Relaxed structures from a DFT study of the gas-phase reaction WF6 + Si(NH2)3 → WF5 + SiF(NH2)3; second reactant: a molecular model of a K centre, surface modeled: silicon nitride

They can include metastable forms and fragments. Learned potentials proposed many of the starting structures.

The products' complex (6 F, 6 H, 3 N, 1 Si and 1 W atoms, doublet), relaxed in ωB97X-D3(BJ):
17
pbc="F F F"
W 0.758 0.543 2.014
F 2.084 0.831 0.662
F -0.589 0.204 3.312
F -0.357 1.636 -1.423
F 1.993 1.022 3.335
F 1.144 -1.267 1.947
F 0.028 2.196 1.666
N -1.59 -0.518 -2.261
H -1.695 -1.484 -2.523
H -2.269 0.09 -2.689
Si -0.366 0.053 -1.247
N -0.759 -0.084 0.498
H -0.98 -1.051 0.731
H -1.594 0.458 0.714
N 1.044 -0.827 -1.471
H 1.306 -1.136 -2.394
H 1.842 -0.666 -0.872

The reactants' complex (6 F, 6 H, 3 N, 1 Si and 1 W atoms, doublet), relaxed in ωB97X-D3(BJ):
17
pbc="F F F"
W 1.933 1.286 -0.467
F 2.032 2.591 -1.758
F 3.46 1.984 0.287
F 2.974 0.193 -1.516
F 1.919 -0.011 0.831
F 0.923 2.403 0.576
F 0.437 0.621 -1.281
N -2.443 -0.685 -0.905
H -3.432 -0.752 -1.077
H -1.896 -0.731 -1.751
Si -1.758 -1.167 0.597
N -1.182 0.236 1.443
H -1.682 1.097 1.269
H -0.948 0.161 2.424
N -0.353 -2.138 0.332
H -0.454 -3.116 0.105
H 0.47 -1.971 0.891
